Relaxed structures: Hf3Si

One point defect at a time was put into Hf3Si: Hf vacancy (site 1 of 2); Hf vacancy (site 2 of 2). The perfect cell has 36 atoms. Its lattice was held, and the atoms relaxed.

Hf3Si (I4/mmm), relaxed in r2SCAN (VASP):
{"group": "I4/mmm", "cell": {"a": 4.129, "c": 9.141}, "sites": [["Hf", "2a", 0, 0, 0], ["Hf", "4d", 0, 0.5, 0.25], ["Si", "2b", 0, 0, 0.5]]}

Hf3Si (I4/mmm), relaxed in PBEsol (Quantum ESPRESSO):
{"group": "I4/mmm", "cell": {"a": 4.107, "c": 9.05}, "sites": [["Hf", "2a", 0, 0, 0], ["Hf", "4d", 0, 0.5, 0.25], ["Si", "2b", 0, 0, 0.5]]}

Hf3Si (I4/mmm), relaxed in optPBE-vdW (VASP):
{"group": "I4/mmm", "cell": {"a": 4.159, "c": 9.2}, "sites": [["Hf", "2a", 0, 0, 0], ["Hf", "4d", 0, 0.5, 0.25], ["Si", "2b", 0, 0, 0.5]]}

A neutral Hf vacancy (site 1 of 2) in Hf3Si (I4/mmm), 36-atom cell, relaxed in r2SCAN (VASP):
{"group": "I4/mmm", "cell": {"a": 12.388, "c": 9.141}, "sites": [["Hf", "4d", 0, 0.5, 0.25], ["Hf", "8h", 0.1597, 0.1597, 0.5], ["Hf", "8i", 0, 0.3426, 0], ["Hf", "16k", 0.1677, 0.3323, 0.25], ["Hf", "16n", 0, 0.1664, 0.2298], ["Si", "2b", 0, 0, 0.5], ["Si", "8h", 0.1724, 0.1724, 0], ["Si", "8j", 0, 0.327, 0.5]]}

A neutral Hf vacancy (site 1 of 2) in Hf3Si (I4/mmm), 36-atom cell, relaxed in PBEsol (Quantum ESPRESSO):
{"group": "I4/mmm", "cell": {"a": 12.322, "c": 9.05}, "sites": [["Hf", "4d", 0, 0.5, 0.25], ["Hf", "8h", 0.159, 0.159, 0.5], ["Hf", "8i", 0, 0.3437, 0], ["Hf", "16k", 0.1676, 0.3324, 0.25], ["Hf", "16n", 0, 0.1662, 0.2276], ["Si", "2b", 0, 0, 0.5], ["Si", "8h", 0.1726, 0.1726, 0], ["Si", "8j", 0, 0.3262, 0.5]]}

A neutral Hf vacancy (site 1 of 2) in Hf3Si (I4/mmm), 36-atom cell, relaxed in optPBE-vdW (VASP):
{"group": "I4/mmm", "cell": {"a": 12.478, "c": 9.2}, "sites": [["Hf", "4d", 0, 0.5, 0.25], ["Hf", "8h", 0.1594, 0.1594, 0.5], ["Hf", "8i", 0, 0.3432, 0], ["Hf", "16k", 0.1677, 0.3323, 0.25], ["Hf", "16n", 0, 0.1663, 0.2286], ["Si", "2b", 0, 0, 0.5], ["Si", "8h", 0.1721, 0.1721, 0], ["Si", "8j", 0, 0.3264, 0.5]]}

A neutral Hf vacancy (site 2 of 2) in Hf3Si (I4/mmm), 36-atom cell, relaxed in r2SCAN (VASP):
{"group": "I-4m2", "cell": {"a": 12.388, "c": 9.141}, "sites": [["Hf", "2a", 0, 0, 0], ["Hf", "2d", 0, 0.5, 0.75], ["Hf", "8g", 0.1506, 0.1506, 0.5], ["Hf", "8g", 0.1756, 0.1756, 0], ["Hf", "8h", 0.1647, 0.3353, 0.25], ["Hf", "8i", 0, 0.1502, 0.7543], ["Hf", "8i", 0, 0.3303, 0.9889], ["Hf", "8i", 0, 0.3336, 0.5059], ["Si", "2c", 0, 0.5, 0.25], ["Si", "8h", 0.1683, 0.3317, 0.75], ["Si", "8i", 0, 0.1737, 0.2378]]}

A neutral Hf vacancy (site 2 of 2) in Hf3Si (I4/mmm), 36-atom cell, relaxed in PBEsol (Quantum ESPRESSO):
{"group": "I-4m2", "cell": {"a": 12.322, "c": 9.05}, "sites": [["Hf", "2a", 0, 0, 0], ["Hf", "2d", 0, 0.5, 0.75], ["Hf", "8g", 0.1494, 0.1494, 0.5], ["Hf", "8g", 0.1761, 0.1761, 0], ["Hf", "8h", 0.164, 0.336, 0.25], ["Hf", "8i", 0, 0.1502, 0.7543], ["Hf", "8i", 0, 0.3298, 0.987], ["Hf", "8i", 0, 0.3335, 0.5081], ["Si", "2c", 0, 0.5, 0.25], ["Si", "8h", 0.169, 0.331, 0.75], ["Si", "8i", 0, 0.1742, 0.2375]]}

A neutral Hf vacancy (site 2 of 2) in Hf3Si (I4/mmm), 36-atom cell, relaxed in optPBE-vdW (VASP):
{"group": "I-4m2", "cell": {"a": 12.478, "c": 9.2}, "sites": [["Hf", "2a", 0, 0, 0], ["Hf", "2d", 0, 0.5, 0.75], ["Hf", "8g", 0.1499, 0.8501, 0.5], ["Hf", "8g", 0.1761, 0.1761, 0], ["Hf", "8h", 0.1646, 0.3354, 0.25], ["Hf", "8i", 0, 0.1501, 0.7543], ["Hf", "8i", 0, 0.33, 0.9886], ["Hf", "8i", 0, 0.3336, 0.5066], ["Si", "2c", 0, 0.5, 0.25], ["Si", "8h", 0.1685, 0.3315, 0.75], ["Si", "8i", 0, 0.1738, 0.2393]]}
